Relaxed structures: Al0.9375Ga0.0625As/In0.3125Al0.5625Ga0.125P on GaAs(110)

Each layer is strained to the substrate's lattice, and an alloy is one quasirandom cell.

A superlattice of the two layers (Al48As32Ga6In10P32), relaxed in r2SCAN:
128
Lattice="7.9917 0 0 0 11.302 0 0 0 31.7466" pbc="T T T"
Al 4.011 5.737 0.947
Al 4.016 0.009 1.009
Al 7.969 0.005 0.962
As 5.999 4.286 0.974
Al 7.977 5.733 0.979
As 1.998 9.902 0.979
As 5.992 9.858 0.966
As 1.995 4.363 1.095
As 3.996 1.44 3.003
As 7.99 1.439 2.965
Al 1.998 2.866 3.023
Al 5.992 2.869 2.984
As 4 7.105 2.989
As 7.986 7.115 3.004
Al 1.999 8.521 3.003
Al 5.991 8.519 3.015
Al 0 0.048 4.993
Al 3.994 0.047 5.015
As 1.996 4.272 5.028
As 5.994 4.27 4.997
Al 3.997 5.687 4.993
Al 7.989 5.689 4.999
As 1.997 9.931 5.007
As 5.992 9.938 5.013
As 3.995 1.458 7.012
As 7.991 1.454 7.001
Al 1.996 2.87 7.031
Al 5.994 2.871 7.011
As 0.003 7.094 7.009
As 3.992 7.094 7.005
Al 1.997 8.517 7.008
Ga 5.994 8.514 7.018
Al 3.996 0.037 9.001
Al 7.991 0.038 9
As 1.997 4.278 9.035
As 5.994 4.274 9.022
Al 3.998 5.694 9.022
Al 7.989 5.694 9.022
As 1.998 9.927 9.011
As 5.993 9.927 9.028
As 3.998 1.437 11.004
As 7.99 1.434 11.013
Al 1.997 2.855 11.034
Al 5.995 2.857 11.026
As 0 7.115 11.019
As 3.995 7.114 11.024
Al 1.997 8.527 11.023
Al 5.994 8.524 11.045
Al 0 0.031 13.025
Al 3.996 0.03 13.006
As 1.996 4.291 13.022
As 5.996 4.294 13.015
Al 0 5.7 13.016
Al 3.997 5.694 13.021
As 1.999 9.907 13.05
As 5.993 9.906 13.082
As 3.999 1.531 14.923
As 7.988 1.526 14.958
Al 5.993 2.922 15.043
Al 1.997 8.463 15.046
Al 1.999 2.924 15.055
As 0.005 7.032 15.068
As 3.991 7.028 15.076
Ga 5.993 8.451 15.087
P 1.991 4.234 17.04
P 6.002 4.199 17.048
P 1.999 9.805 16.958
In 4.019 11.297 17.019
Ga 4.014 5.565 17.076
Al 7.975 5.561 17.051
P 5.994 9.721 17.078
In 7.97 11.295 17.066
P 3.995 1.569 19.002
Al 1.983 2.86 18.995
Al 6.008 2.851 19.035
P 4.098 6.938 19.022
P 7.885 6.905 18.996
In 1.981 8.344 19.01
Al 6.011 8.347 19.002
P 0.001 1.483 19.129
P 1.997 4.344 20.846
P 6.096 9.735 20.943
P 5.995 4.238 20.985
Al 4.023 5.606 20.973
Al 7.965 5.607 20.969
In 4.029 11.24 20.95
Al 7.958 11.252 20.974
P 1.899 9.851 21.052
P 7.875 1.398 22.842
P 4.105 1.486 22.929
In 1.977 2.848 22.895
Al 6.008 2.851 22.915
P 0.002 6.982 22.926
P 3.998 7.007 22.913
Ga 1.984 8.365 22.911
Al 6.012 8.351 22.904
P 2.001 9.765 24.804
P 6.014 4.21 24.876
Ga 4.031 5.608 24.883
Al 7.971 5.602 24.884
P 5.995 9.654 24.89
In 4.032 11.257 24.917
In 7.96 11.256 24.915
P 1.992 4.313 24.97
Al 6.011 8.343 26.848
P 3.995 1.571 26.881
Al 1.987 2.877 26.866
Al 6.008 2.863 26.869
P 4.106 6.931 26.865
P 7.881 6.904 26.858
In 1.984 8.337 26.875
P 0.004 1.488 26.964
P 1.997 4.33 28.737
P 5.994 4.215 28.843
Al 4.025 5.603 28.822
Al 7.963 5.599 28.829
P 6.097 9.769 28.751
In 4.03 11.26 28.845
Al 7.96 11.268 28.822
P 1.899 9.878 28.887
P 7.99 7.044 30.743
P 3.995 7.077 30.715
Al 6.01 8.411 30.707
P 7.88 1.335 30.758
In 1.974 2.8 30.758
Al 6.008 2.801 30.76
Ga 1.978 8.42 30.751
P 4.098 1.427 30.892
